Relaxed point defects in Sc7Ir8K15O30 (C2/m)

Each is one defect in a periodic cell, named by the atoms that it adds and removes. Nearby atoms may have rearranged, and its site needn't be the most stable one. Unless it was free, the lattice is the bulk crystal's, which may come from another functional.

Sc in place of one O atom (Ir24K45O89Sc22, charge -3), loosely relaxed in r2SCAN:
180
Lattice="0 -9.7464 0 11.6822 -4.8732 0.0257 -4.1775 0 20.9236" pbc="T T T"
Sc 0.109 -9.774 0.012
Sc 0.039 -6.489 0.005
Sc 0.015 -3.237 0.001
O 6.712 -8.018 0.495
O 6.739 -4.841 0.479
O 6.847 -11.301 0.723
K 3.179 -1.575 0.704
K 3.109 -7.983 0.767
K 2.955 -4.76 0.891
O 10.667 -6.456 1.025
O 10.787 -12.983 1.099
O 10.708 -9.732 1.063
Ir 5.879 -9.672 1.481
Ir 5.876 -6.417 1.499
Ir 5.884 -3.208 1.497
O 1.222 -9.751 1.823
O 1.142 -3.191 1.839
O 1.186 -6.466 1.857
K 8.736 -8.103 2.13
K 8.844 -11.383 2.158
K 8.733 -4.862 2.185
O 5.073 -11.331 2.528
O 5.053 -8.042 2.535
O 5.054 -4.829 2.546
Sc 0.219 -8.101 2.799
Sc 0.169 -4.849 2.799
Sc 0.176 -1.599 2.785
O 6.974 -9.714 3.28
O 6.998 -6.475 3.307
O 6.99 -3.204 3.303
K 3.3 -9.712 3.52
K 3.286 -3.192 3.536
K 3.289 -6.454 3.554
O 10.86 -14.591 3.849
O 10.837 -8.099 3.85
O 10.872 -11.352 3.864
Ir 6.147 -11.335 4.296
Ir 6.143 -8.089 4.296
Ir 6.148 -4.839 4.299
O 1.419 -8.105 4.596
O 1.399 -4.839 4.579
O 1.392 -1.602 4.577
K 8.973 -9.729 4.943
K 8.984 -12.969 4.96
K 8.982 -6.479 4.964
O 5.301 -9.716 5.314
O 5.306 -6.468 5.31
O 5.305 -3.216 5.309
Sc 0.402 -9.726 5.552
Sc 0.404 -6.477 5.559
Sc 0.392 -3.228 5.55
O 7.204 -11.348 6.107
O 7.204 -8.105 6.107
O 7.204 -4.852 6.109
K 3.51 -11.347 6.316
K 3.514 -8.1 6.322
K 3.507 -4.847 6.307
O -0.607 -8.101 6.573
O -0.611 -4.858 6.574
O -0.613 -1.607 6.57
Ir 6.36 -12.975 7.11
Ir 6.363 -9.727 7.115
Ir 6.359 -6.479 7.109
O 1.636 -9.732 7.315
O 1.637 -6.478 7.313
O 1.631 -3.233 7.307
K 9.2 -11.356 7.744
K 9.196 -8.112 7.74
K 9.192 -4.858 7.734
O 5.517 -11.352 8.127
O 5.515 -8.107 8.122
O 5.501 -4.855 8.102
Sc 0.621 -8.109 8.3
Sc 0.624 -4.857 8.303
Sc 0.616 -1.609 8.294
O 7.426 -12.99 8.912
O 7.441 -9.735 8.916
O 7.42 -6.484 8.91
K 3.701 -9.735 9.108
K 3.699 -6.487 9.096
K 3.699 -3.237 9.097
O -0.401 -9.734 9.225
O -0.385 -3.239 9.244
O -0.375 -6.487 9.255
Ir 6.591 -11.362 9.93
Ir 6.583 -8.114 9.928
Ir 6.557 -4.864 9.916
O 1.848 -8.113 10.023
O 1.855 -4.871 10.028
O 1.838 -1.625 10.018
K 9.536 -6.502 10.446
K 9.553 -12.981 10.459
K 9.572 -9.744 10.49
O 5.643 -12.979 10.881
Ir 0.867 -9.741 10.947
O 5.657 -9.742 10.886
O 5.635 -6.498 10.875
Ir 0.899 -6.492 10.98
Ir 0.885 -3.252 10.967
O 7.762 -4.878 11.626
O 7.825 -11.377 11.667
O 7.812 -8.125 11.66
K 3.762 -11.369 11.843
K 3.768 -8.128 11.842
K 3.784 -4.868 11.83
O 0.025 -8.114 11.95
O -0.001 -1.626 11.914
O 0.041 -4.877 11.982
Sc 6.827 -12.997 12.668
O 1.934 -9.752 12.726
Sc 6.845 -9.759 12.67
Sc 6.815 -6.516 12.663
O 1.993 -6.482 12.772
O 1.964 -3.27 12.762
K -1.847 -9.755 13.018
K -1.7 -6.516 13.202
K -1.729 -3.253 13.153
O 5.841 -11.38 13.64
O 5.831 -8.145 13.633
O 5.831 -4.877 13.638
Ir 1.056 -1.628 13.736
Ir 1.103 -8.129 13.764
Ir 1.119 -4.879 13.8
O 8.092 -13.008 14.341
O 8.061 -6.516 14.324
O 8.098 -9.764 14.351
O 0.061 -9.739 14.473
K 3.922 -9.771 14.641
K 3.944 -6.512 14.64
K 3.928 -3.257 14.644
O 0.305 -6.507 14.825
O 0.235 -3.258 14.761
Sc 7.122 -11.387 15.412
Sc 7.095 -8.147 15.416
Sc 7.117 -4.891 15.399
O 2.085 -11.391 15.523
O 2.167 -8.132 15.577
O 2.166 -4.877 15.607
K -1.488 -1.604 15.853
K -1.39 -8.166 15.968
K -1.458 -4.881 16.005
O 6.156 -13.027 16.379
O 6.139 -9.764 16.388
O 6.14 -6.537 16.38
Ir 1.368 -9.763 16.567
Ir 1.291 -3.27 16.609
Ir 1.369 -6.508 16.66
O -3.328 -9.766 17.077
O -3.325 -6.517 17.106
O -3.337 -3.28 17.103
K 4.25 -11.441 17.299
K 4.295 -4.98 17.394
K 4.107 -8.218 17.458
O 0.368 -1.623 17.514
O 0.599 -8.134 17.699
O 0.51 -4.908 17.697
Sc 7.367 -13.003 18.157
Sc 7.348 -9.765 18.182
Sc 7.37 -6.535 18.151
O 2.51 -3.523 18.229
O 2.414 -6.45 18.481
K -1.342 -9.678 18.771
K -1.179 -3.246 18.828
Sc 1.484 -10.377 18.95
K -1.189 -6.495 18.872
O 6.455 -4.943 19.113
O 6.426 -11.399 19.171
O 6.358 -8.121 19.161
Ir 1.608 -8.014 19.566
Ir 1.508 -4.853 19.556
Ir 2.714 -12.035 19.791
O -3.131 -8.13 19.943
O -3.158 -4.857 19.949
O -3.115 -1.641 19.946
K 4.342 -6.559 20.225
K 4.475 -9.673 20.336
K 4.814 -13.427 20.409
O 0.588 -9.54 20.642
O 0.535 -3.372 20.71
O 0.495 -6.165 20.793

Sc in place of one O atom (Ir24K45O89Sc22, charge +2, atomic moments summing to 1 μB), loosely relaxed in r2SCAN:
180
Lattice="0 -9.7464 0 11.6822 -4.8732 0.0257 -4.1775 0 20.9236" pbc="T T T"
O 6.782 -11.369 0.388
O 6.782 -8.123 0.388
O 6.79 -4.873 0.391
K 3.114 -8.123 0.677
K 3.119 -4.872 0.676
K 3.115 -1.624 0.677
O 10.691 -9.746 1.047
O 10.7 -13 1.054
O 10.7 -6.492 1.053
Ir 5.948 -9.746 1.398
Ir 5.959 -6.498 1.403
Ir 5.959 -3.248 1.403
O 1.235 -9.745 1.786
O 1.227 -6.493 1.781
O 1.226 -3.252 1.782
K 8.801 -11.375 2.099
K 8.8 -8.117 2.099
K 8.806 -4.873 2.11
O 5.118 -11.371 2.413
O 5.118 -8.121 2.413
O 5.132 -4.873 2.42
Sc 0.234 -8.137 2.747
Sc 0.231 -4.874 2.719
Sc 0.234 -1.606 2.747
O 6.985 -9.746 3.199
O 7.005 -6.498 3.214
O 7.005 -3.248 3.214
K 3.338 -9.744 3.496
K 3.333 -6.498 3.466
K 3.333 -3.248 3.464
O 10.914 -11.387 3.817
O -0.743 -9.745 3.822
O 10.914 -8.105 3.816
Ir 6.167 -11.372 4.217
Ir 6.167 -8.12 4.217
Ir 6.177 -4.873 4.225
O 1.46 -8.1 4.59
O 1.43 -4.872 4.578
O 1.46 -1.643 4.589
K 8.96 -9.746 4.837
K 9.028 -13.009 4.907
K 9.028 -6.483 4.907
O 5.348 -6.499 5.245
O 5.348 -3.247 5.245
O 5.357 -9.746 5.262
Sc 0.4 -3.237 5.45
Sc 0.399 -6.507 5.451
Sc 0.468 -9.744 5.567
O 7.225 -11.397 6.013
O 7.225 -8.095 6.013
O 7.205 -4.873 6.052
K 3.572 -4.872 6.199
K 3.556 -11.387 6.309
K 3.558 -8.106 6.31
O -0.735 -4.872 6.394
O -0.507 -8.082 6.592
O -0.506 -1.663 6.591
Ir 6.455 -9.746 7.047
Ir 6.388 -6.494 7.067
Ir 6.388 -3.252 7.067
O 1.679 -9.746 7.378
O 1.681 -6.304 7.602
O 1.68 -3.442 7.603
K 9.123 -11.458 7.702
K 9.123 -8.032 7.703
K 9.238 -4.873 7.727
O 5.635 -11.318 8.069
O 5.635 -8.174 8.069
O 5.511 -4.873 8.102
Sc -0.001 -4.872 8.194
Sc 0.648 -8.121 8.371
Sc 0.647 -1.624 8.37
O 7.439 -13.016 8.893
O 7.505 -9.746 8.885
O 7.439 -6.476 8.893
Sc 2.233 -4.873 9.031
K 3.724 -9.746 9.143
K 4.011 -6.796 9.155
K 4.011 -2.95 9.156
O -0.334 -9.746 9.293
O -0.476 -6.499 9.327
O -0.477 -3.246 9.328
Ir 6.655 -11.361 9.925
Ir 6.654 -8.131 9.925
Ir 6.601 -4.873 9.934
O 1.833 -8.033 10.097
O 1.832 -1.713 10.096
K 9.55 -13.024 10.523
K 9.549 -6.469 10.525
K 9.485 -9.746 10.591
O 5.725 -12.974 10.919
O 5.711 -9.746 10.88
O 5.724 -6.518 10.919
Ir 0.919 -9.747 11.028
Ir 0.895 -6.319 11.007
Ir 0.894 -3.427 11.007
O 7.815 -11.376 11.699
O 7.814 -8.116 11.699
O 7.806 -4.872 11.684
K 3.786 -11.373 11.903
K 3.787 -8.12 11.904
K 3.882 -4.872 11.934
O 0.071 -8.15 12.018
O 0.07 -1.597 12.018
O -0.012 -4.873 12.098
Sc 6.862 -12.993 12.714
Sc 6.839 -9.747 12.709
Sc 6.862 -6.499 12.714
O 1.97 -9.747 12.825
O 1.942 -6.449 12.807
O 1.941 -3.297 12.807
K -1.725 -9.747 13.227
K -1.74 -6.53 13.244
K -1.741 -3.218 13.244
O 5.836 -11.37 13.673
O 5.836 -8.122 13.673
O 5.848 -4.873 13.681
Ir 1.12 -8.115 13.826
Ir 1.119 -1.631 13.827
Ir 1.1 -4.873 13.876
O 8.085 -12.996 14.412
O 8.08 -9.746 14.4
O 8.084 -6.497 14.413
K 3.959 -9.746 14.682
K 3.959 -6.499 14.678
K 3.96 -3.247 14.678
O 0.312 -9.746 14.849
O 0.284 -6.507 14.876
O 0.284 -3.24 14.876
Sc 7.077 -11.368 15.441
Sc 7.076 -8.124 15.441
Sc 7.077 -4.873 15.445
O 2.155 -11.375 15.658
O 2.155 -8.117 15.658
O 2.155 -4.873 15.666
K -1.503 -8.13 16.027
K -1.507 -4.873 16.027
K -1.503 -1.616 16.027
O 6.079 -12.993 16.421
O 6.081 -9.746 16.422
O 6.078 -6.499 16.422
Ir 1.336 -9.746 16.675
Ir 1.333 -6.5 16.687
Ir 1.333 -3.246 16.687
O -3.386 -6.497 17.149
O -3.385 -3.248 17.149
O -3.386 -9.746 17.152
K 4.187 -11.369 17.444
K 4.187 -8.122 17.446
K 4.189 -4.874 17.446
O 0.511 -11.368 17.699
O 0.511 -8.124 17.699
O 0.51 -4.873 17.706
Sc 7.296 -12.994 18.183
Sc 7.299 -9.745 18.187
Sc 7.297 -6.498 18.183
O 2.382 -9.746 18.485
O 2.388 -6.498 18.49
O 2.388 -3.249 18.489
K -1.287 -9.747 18.815
K -1.286 -6.499 18.816
K -1.286 -3.247 18.815
O 6.298 -11.371 19.192
O 6.298 -8.121 19.193
O 6.298 -4.873 19.193
Ir 1.559 -11.371 19.501
Ir 1.559 -8.122 19.501
Ir 1.562 -4.873 19.505
O -3.171 -8.122 19.925
O -3.171 -4.873 19.926
O -3.171 -1.624 19.924
K 4.407 -12.994 20.234
K 4.405 -9.746 20.231
K 4.408 -6.498 20.234
O 0.731 -9.747 20.515
O 0.736 -6.498 20.522
O 0.737 -3.249 20.522
Sc -4.17 -9.746 20.907
Sc -4.169 -6.502 20.908
Sc -4.168 -3.244 20.909

Sc in place of one O atom (Ir24K45O89Sc22, charge -2, atomic moments summing to 1 μB), loosely relaxed in r2SCAN:
180
Lattice="0 -9.7464 0 11.6822 -4.8732 0.0257 -4.1775 0 20.9236" pbc="T T T"
Sc 0.108 -9.779 0.015
Sc 0.025 -6.49 0.008
Sc 0.016 -3.243 0.001
O 6.708 -8.053 0.436
O 6.743 -4.861 0.456
O 6.868 -11.31 0.733
K 3.147 -1.609 0.73
K 3.067 -8 0.788
K 2.992 -4.834 0.848
O 10.67 -6.462 1.02
O 10.79 -12.988 1.104
O 10.703 -9.732 1.058
Ir 5.881 -9.686 1.471
Ir 5.894 -6.447 1.474
Ir 5.89 -3.223 1.482
O 1.226 -9.759 1.815
O 1.187 -6.468 1.847
O 1.163 -3.211 1.821
K 8.743 -8.111 2.116
K 8.861 -11.385 2.175
K 8.746 -4.872 2.189
O 5.079 -11.343 2.515
O 5.057 -8.057 2.511
O 5.068 -4.858 2.517
Sc 0.221 -8.106 2.806
Sc 0.181 -4.855 2.798
Sc 0.185 -1.61 2.787
O 6.974 -9.723 3.259
O 6.993 -6.482 3.285
O 6.99 -3.217 3.284
K 3.303 -9.725 3.524
K 3.293 -3.216 3.527
K 3.293 -6.465 3.56
O 10.847 -8.103 3.839
O 10.87 -4.854 3.844
O 10.883 -11.358 3.863
Ir 6.154 -11.344 4.285
Ir 6.146 -8.097 4.282
Ir 6.152 -4.85 4.286
O 1.426 -8.111 4.591
O 1.406 -4.845 4.575
O 1.4 -1.61 4.569
K 8.979 -9.731 4.937
K 8.991 -12.975 4.957
K 8.988 -6.485 4.956
O 5.312 -9.724 5.301
O 5.316 -6.476 5.3
O 5.317 -3.224 5.299
Sc 0.41 -9.732 5.554
Sc 0.412 -6.481 5.56
Sc 0.4 -3.233 5.55
O 7.208 -11.352 6.095
O 7.206 -8.108 6.092
O 7.208 -4.854 6.095
K 3.519 -11.354 6.309
K 3.524 -8.107 6.322
K 3.518 -4.849 6.31
O -0.598 -8.106 6.573
O -0.604 -4.86 6.572
O -0.604 -1.61 6.57
Ir 6.369 -12.978 7.105
Ir 6.37 -9.73 7.107
Ir 6.368 -6.482 7.103
O 1.643 -9.735 7.314
O 1.645 -6.48 7.314
O 1.638 -3.234 7.307
K 9.207 -11.357 7.742
K 9.202 -8.111 7.738
K 9.202 -4.86 7.736
O 5.526 -11.354 8.12
O 5.525 -8.107 8.116
O 5.518 -4.857 8.105
Sc 0.63 -8.109 8.298
Sc 0.629 -4.858 8.299
Sc 0.625 -1.612 8.293
O 7.437 -12.987 8.908
O 7.444 -9.734 8.909
O 7.432 -6.484 8.906
K 3.706 -9.732 9.104
K 3.704 -6.485 9.096
K 3.705 -3.234 9.096
O -0.377 -9.734 9.245
O -0.362 -6.486 9.262
O -0.37 -3.237 9.254
Ir 6.595 -11.36 9.924
Ir 6.589 -8.112 9.922
Ir 6.576 -4.862 9.916
O 1.841 -8.106 10.037
O 1.845 -4.864 10.038
O 1.835 -1.614 10.032
K 9.568 -12.982 10.467
K 9.577 -9.739 10.483
K 9.556 -6.494 10.457
O 5.651 -12.979 10.876
O 5.659 -9.739 10.879
O 5.643 -6.491 10.87
Ir 0.879 -9.733 10.974
Ir 0.897 -6.484 10.994
Ir 0.889 -3.241 10.984
O 7.789 -4.871 11.64
O 7.827 -11.37 11.664
O 7.816 -8.119 11.658
K 3.768 -11.36 11.839
K 3.773 -8.116 11.836
K 3.781 -4.858 11.829
O 0.038 -8.106 11.985
O 0.043 -4.865 11.998
O 0.022 -1.617 11.957
Sc 6.834 -12.992 12.656
Sc 6.844 -9.75 12.657
Sc 6.824 -6.505 12.651
O 1.946 -9.734 12.763
O 1.981 -6.473 12.791
O 1.963 -3.249 12.782
K -1.793 -9.743 13.075
K -1.71 -6.496 13.192
K -1.73 -3.247 13.154
O 5.838 -11.37 13.637
O 5.829 -8.135 13.63
O 5.827 -4.868 13.633
Ir 1.106 -8.113 13.791
Ir 1.115 -4.859 13.809
Ir 1.077 -1.608 13.772
O 8.086 -13 14.345
O 8.058 -6.505 14.327
O 8.092 -9.756 14.352
O 0.144 -9.735 14.61
K 3.925 -9.749 14.64
K 3.946 -6.495 14.634
K 3.929 -3.232 14.647
O 0.293 -6.486 14.83
O 0.239 -3.232 14.781
Sc 7.106 -11.378 15.4
Sc 7.088 -8.14 15.4
Sc 7.1 -4.883 15.388
O 2.089 -11.344 15.587
O 2.163 -8.105 15.619
O 2.163 -4.853 15.624
K -1.528 -1.61 15.861
K -1.45 -8.135 15.954
K -1.477 -4.868 15.995
O 6.135 -13.016 16.378
O 6.123 -9.753 16.385
O 6.127 -6.534 16.378
Ir 1.286 -3.249 16.621
Ir 1.337 -9.698 16.651
Ir 1.345 -6.475 16.651
O -3.346 -9.756 17.07
O -3.342 -6.511 17.106
O -3.348 -3.276 17.101
K 4.239 -11.412 17.306
K 4.162 -8.194 17.448
K 4.295 -4.969 17.394
O 0.325 -1.607 17.517
O 0.51 -8.076 17.681
O 0.492 -4.889 17.689
Sc 7.36 -6.531 18.146
Sc 7.341 -12.996 18.153
Sc 7.332 -9.763 18.176
O 2.501 -3.525 18.237
O 2.398 -6.47 18.461
K -1.395 -9.651 18.764
K -1.228 -3.26 18.825
K -1.242 -6.468 18.86
Sc 1.338 -10.533 19.063
O 6.443 -4.946 19.112
O 6.403 -11.395 19.171
O 6.347 -8.119 19.157
Ir 1.552 -8.05 19.492
Ir 1.508 -4.863 19.536
Ir 2.753 -12.049 19.801
O -3.146 -8.122 19.939
O -3.165 -4.861 19.942
O -3.117 -1.639 19.938
K 4.348 -6.565 20.217
K 4.473 -9.674 20.317
K 4.829 -13.442 20.43
O 0.542 -9.538 20.646
O 0.573 -6.297 20.712
O 0.527 -3.384 20.682

Sc in place of one K atom (Ir24K44O90Sc22, charge +2), loosely relaxed in r2SCAN:
180
Lattice="0 -9.7464 0 11.6822 -4.8732 0.0257 -4.1775 0 20.9236" pbc="T T T"
Sc 0.017 -9.746 0.017
Sc 0.005 -6.517 0.038
Sc 0.006 -3.23 0.039
O 6.776 -11.372 0.414
O 6.775 -8.119 0.414
O 6.765 -4.872 0.405
K 3.108 -8.124 0.712
K 3.105 -4.872 0.709
K 3.109 -1.621 0.713
O 10.69 -12.995 1.017
O 10.697 -9.747 1.019
O 10.69 -6.497 1.017
Ir 5.949 -9.746 1.432
Ir 5.944 -6.497 1.43
Ir 5.944 -3.248 1.43
O 1.215 -9.746 1.76
O 1.216 -6.501 1.76
O 1.216 -3.245 1.761
K 8.795 -11.371 2.139
K 8.794 -8.121 2.138
K 8.793 -4.872 2.134
O 5.122 -11.37 2.447
O 5.123 -8.122 2.446
O 5.12 -4.873 2.447
Sc 0.218 -8.126 2.792
Sc 0.215 -4.874 2.786
Sc 0.218 -1.62 2.792
O 6.994 -9.746 3.237
O 6.993 -6.496 3.234
O 6.993 -3.25 3.234
K 3.32 -9.745 3.513
K 3.32 -6.498 3.512
K 3.321 -3.249 3.514
O 10.896 -11.372 3.805
O 10.897 -8.122 3.804
O 10.895 -4.873 3.804
Ir 6.17 -11.371 4.257
Ir 6.169 -8.121 4.257
Ir 6.17 -4.873 4.258
O 1.425 -8.123 4.543
O 1.426 -4.873 4.543
O 1.425 -1.624 4.543
K 9.009 -12.996 4.932
K 9.008 -9.746 4.93
K 9.008 -6.496 4.932
O 5.349 -9.746 5.278
O 5.348 -6.497 5.281
O 5.349 -3.249 5.281
Sc 0.426 -9.746 5.543
Sc 0.426 -6.496 5.54
Sc 0.425 -3.25 5.54
O 7.208 -11.372 6.071
O 7.208 -8.12 6.071
O 7.211 -4.873 6.074
K 3.54 -11.369 6.296
K 3.542 -8.124 6.297
K 3.54 -4.873 6.297
O -0.58 -8.124 6.559
O -0.581 -4.873 6.554
O -0.581 -1.623 6.56
Ir 6.391 -12.995 7.098
Ir 6.389 -9.746 7.096
Ir 6.39 -6.498 7.098
O 1.648 -9.746 7.304
O 1.65 -6.498 7.304
O 1.65 -3.248 7.304
K 9.223 -11.37 7.728
K 9.222 -8.124 7.729
K 9.229 -4.873 7.74
O 5.557 -11.371 8.121
O 5.557 -8.122 8.121
O 5.557 -4.873 8.131
Sc 0.64 -8.12 8.281
Sc 0.633 -4.872 8.281
Sc 0.64 -1.628 8.281
O 7.457 -12.996 8.918
O 7.451 -9.746 8.915
O 7.456 -6.497 8.918
K 3.696 -9.747 9.076
K 3.695 -6.495 9.076
K 3.695 -3.252 9.076
O -0.324 -9.748 9.315
O -0.343 -6.496 9.281
O -0.344 -3.25 9.281
Ir 6.599 -11.369 9.918
Ir 6.599 -8.124 9.918
Ir 6.61 -4.874 9.915
O 1.811 -8.117 10.056
O 1.801 -4.873 10.062
O 1.811 -1.63 10.057
K -2.053 -8.107 10.466
K -2.086 -4.874 10.463
K -2.056 -1.641 10.468
O 5.65 -12.992 10.874
O 5.644 -9.746 10.866
O 5.65 -6.5 10.874
Ir 0.923 -9.746 11.04
Ir 0.885 -6.498 11.028
Ir 0.884 -3.249 11.028
O 7.781 -11.377 11.732
O 7.781 -8.117 11.732
O 7.869 -4.878 11.69
K 3.74 -11.396 11.768
K 3.739 -8.097 11.766
K 3.749 -4.872 11.797
O 0.08 -8.132 12.079
O 0.047 -4.873 12.059
O 0.08 -1.615 12.078
Sc 6.865 -13.07 12.574
Sc 6.853 -9.748 12.587
Sc 6.858 -6.434 12.581
O 1.962 -6.485 12.829
O 1.961 -3.261 12.829
O 2.056 -9.747 12.873
K -1.659 -9.747 13.24
K -1.695 -6.498 13.218
K -1.696 -3.248 13.218
O 5.854 -4.872 13.582
O 5.544 -11.144 13.756
O 5.553 -8.33 13.755
Ir 1.18 -11.367 13.859
Ir 1.182 -8.126 13.858
Ir 1.126 -4.873 13.855
O 8.01 -12.947 14.355
O 8.001 -9.747 14.382
O 8.012 -6.544 14.357
K 3.937 -6.424 14.619
K 3.937 -3.315 14.617
Sc 4.477 -9.737 14.656
O 0.369 -9.746 14.894
O 0.333 -6.518 14.889
O 0.331 -3.229 14.889
Sc 7.09 -11.41 15.415
Sc 7.095 -8.08 15.418
Sc 7.053 -4.872 15.422
O 2.301 -11.331 15.648
O 2.305 -8.164 15.647
O 2.181 -4.872 15.676
K -1.472 -8.126 16.011
K -1.49 -4.874 15.992
K -1.472 -1.621 16.012
O 5.743 -9.74 16.168
O 6.071 -13 16.376
O 6.073 -6.491 16.378
Ir 1.419 -9.747 16.693
Ir 1.388 -6.506 16.689
Ir 1.386 -3.24 16.689
O 8.234 -11.323 17.112
O -3.386 -9.747 17.096
O 8.237 -8.17 17.116
K 4.175 -11.422 17.527
K 4.175 -8.068 17.532
K 4.185 -4.873 17.454
O 0.552 -11.357 17.692
O 0.553 -8.134 17.691
O 0.528 -4.874 17.679
Sc 7.289 -13.003 18.194
Sc 7.289 -6.49 18.195
Sc 7.324 -9.747 18.285
O 2.418 -9.746 18.532
O 2.392 -6.486 18.524
O 2.392 -3.258 18.523
K -1.269 -9.745 18.82
K -1.269 -6.51 18.805
K -1.269 -3.236 18.806
O 6.302 -11.362 19.163
O 6.303 -8.132 19.164
O 6.298 -4.873 19.151
Ir 1.564 -11.37 19.529
Ir 1.563 -8.121 19.528
Ir 1.546 -4.872 19.526
O -3.173 -8.121 19.886
O -3.163 -4.874 19.88
O -3.173 -1.625 19.887
K 4.402 -13 20.274
K 4.408 -9.747 20.282
K 4.403 -6.491 20.275
O 0.733 -9.746 20.538
O 0.718 -6.501 20.538
O 0.718 -3.244 20.538

Ir in place of one O atom (Ir25K45O89Sc21, charge +1, atomic moments summing to 1.9 μB), relaxed in r2SCAN:
180
Lattice="0 -9.7464 0 11.6822 -4.8732 0.0257 -4.1775 0 20.9236" pbc="T T T"
O 6.778 -11.37 0.402
O 6.778 -8.122 0.402
O 6.78 -4.872 0.4
K 3.1 -8.118 0.695
K 3.099 -4.872 0.695
K 3.1 -1.628 0.695
O 10.681 -12.997 1.024
O 10.679 -9.746 1.026
O 10.681 -6.495 1.024
Ir 5.948 -9.746 1.415
Ir 5.95 -6.497 1.415
Ir 5.95 -3.249 1.416
O 1.22 -9.746 1.755
O 1.218 -6.496 1.759
O 1.218 -3.249 1.759
K 8.798 -11.373 2.11
K 8.798 -8.118 2.109
K 8.799 -4.872 2.111
O 5.119 -11.372 2.431
O 5.12 -8.12 2.431
O 5.124 -4.873 2.431
Sc 0.216 -8.125 2.741
Sc 0.214 -4.873 2.744
Sc 0.217 -1.62 2.741
O 6.998 -9.746 3.214
O 7 -6.495 3.218
O 7 -3.25 3.218
K 3.326 -9.745 3.482
K 3.326 -6.49 3.496
K 3.326 -3.26 3.496
O 10.894 -11.381 3.785
O 10.894 -8.112 3.784
O 10.904 -4.873 3.8
Ir 6.178 -11.373 4.235
Ir 6.178 -8.119 4.235
Ir 6.175 -4.873 4.238
O 1.436 -8.126 4.527
O 1.424 -4.874 4.532
O 1.435 -1.62 4.527
K 9.021 -13.003 4.904
K 9.005 -9.745 4.885
K 9.021 -6.489 4.904
O 5.37 -9.746 5.261
O 5.353 -6.496 5.26
O 5.354 -3.25 5.26
Sc 0.43 -9.746 5.508
Sc 0.428 -6.519 5.477
Sc 0.427 -3.228 5.476
O 7.247 -11.383 6.028
O 7.247 -8.108 6.028
O 7.224 -4.873 6.045
K 3.551 -11.363 6.254
K 3.552 -8.129 6.256
K 3.532 -4.873 6.337
O -0.574 -8.136 6.546
O -0.628 -4.873 6.486
O -0.575 -1.611 6.545
Ir 6.417 -12.994 7.067
Ir 6.449 -9.746 7.057
Ir 6.417 -6.498 7.067
O 1.676 -9.747 7.308
O 1.619 -6.52 7.259
O 1.618 -3.228 7.259
K 9.22 -11.389 7.72
K 9.22 -8.102 7.72
K 9.228 -4.872 7.721
O 5.621 -11.336 8.071
O 5.621 -8.156 8.071
Sc 0.557 -4.875 8.12
O 5.578 -4.873 8.091
Sc 0.644 -8.133 8.255
Sc 0.644 -1.618 8.255
O 7.471 -12.997 8.887
O 7.494 -9.746 8.888
O 7.471 -6.495 8.887
K 3.906 -6.674 8.989
K 3.907 -3.072 8.989
K 3.738 -9.747 9.097
O -0.327 -9.748 9.278
O -0.329 -6.52 9.307
O -0.33 -3.228 9.308
Ir 6.64 -11.367 9.91
Ir 6.641 -8.125 9.91
Ir 6.625 -4.873 9.913
O 1.798 -8.152 10.094
Ir 2.181 -4.873 10.076
O 1.798 -1.595 10.094
K 9.567 -13.018 10.481
K 9.58 -9.746 10.482
K 9.567 -6.476 10.482
O 5.704 -12.991 10.884
O 5.691 -9.746 10.866
O 5.704 -6.502 10.883
Ir 0.853 -9.747 11.054
Ir 0.875 -6.549 11.05
Ir 0.875 -3.198 11.05
O 7.841 -11.366 11.674
O 7.841 -8.126 11.674
O 7.83 -4.873 11.678
K 3.785 -11.385 11.844
K 3.786 -8.108 11.844
O 0.05 -4.874 12.042
O -0.016 -8.166 12.102
O -0.017 -1.581 12.102
K 4.005 -4.874 12.16
Sc 6.886 -12.983 12.677
Sc 6.845 -9.747 12.662
Sc 6.886 -6.51 12.677
O 1.922 -9.746 12.859
O 1.918 -6.524 12.86
O 1.917 -3.222 12.86
K -1.75 -6.486 13.243
K -1.75 -3.259 13.244
K -1.768 -9.744 13.265
O 5.833 -11.377 13.638
O 5.834 -8.115 13.638
O 5.916 -4.873 13.707
Ir 1.084 -8.132 13.887
Ir 1.099 -4.873 13.869
Ir 1.084 -1.614 13.887
O 8.09 -12.973 14.403
O 8.063 -9.746 14.391
O 8.09 -6.518 14.403
K 3.952 -9.745 14.646
K 3.968 -6.523 14.7
K 3.968 -3.223 14.701
O 0.265 -9.746 14.913
O 0.275 -6.493 14.896
O 0.275 -3.253 14.896
Sc 7.067 -11.366 15.423
Sc 7.067 -8.125 15.422
Sc 7.086 -4.872 15.436
O 2.152 -11.368 15.683
O 2.152 -8.123 15.683
O 2.152 -4.873 15.673
K -1.52 -8.114 16.043
K -1.526 -4.873 16.035
K -1.519 -1.63 16.042
O 6.073 -12.994 16.411
O 6.06 -9.745 16.403
O 6.072 -6.497 16.411
Ir 1.329 -9.746 16.707
Ir 1.329 -6.496 16.701
Ir 1.329 -3.249 16.701
O -3.381 -9.745 17.15
O -3.397 -6.491 17.136
O -3.397 -3.253 17.136
K 4.185 -11.363 17.456
K 4.185 -8.125 17.457
K 4.188 -4.874 17.453
O 0.505 -11.372 17.719
O 0.505 -8.119 17.719
O 0.503 -4.873 17.715
Sc 7.288 -12.992 18.182
Sc 7.286 -9.745 18.181
Sc 7.289 -6.498 18.182
O 2.382 -9.745 18.509
O 2.381 -6.497 18.505
O 2.382 -3.248 18.504
K -1.296 -9.746 18.83
K -1.299 -6.496 18.827
K -1.299 -3.249 18.826
O 6.285 -11.37 19.178
O 6.285 -8.121 19.178
O 6.286 -4.872 19.176
Ir 1.553 -11.371 19.523
Ir 1.553 -8.121 19.523
Ir 1.553 -4.872 19.521
O -3.176 -8.119 19.909
O -3.178 -4.872 19.908
O -3.176 -1.626 19.909
K 4.403 -12.994 20.241
K 4.405 -9.746 20.246
K 4.404 -6.497 20.241
O 0.723 -9.746 20.534
O 0.723 -6.496 20.534
O 0.723 -3.249 20.534
Sc 7.503 -11.37 20.939
Sc 7.504 -8.121 20.939
Sc 7.504 -4.873 20.936
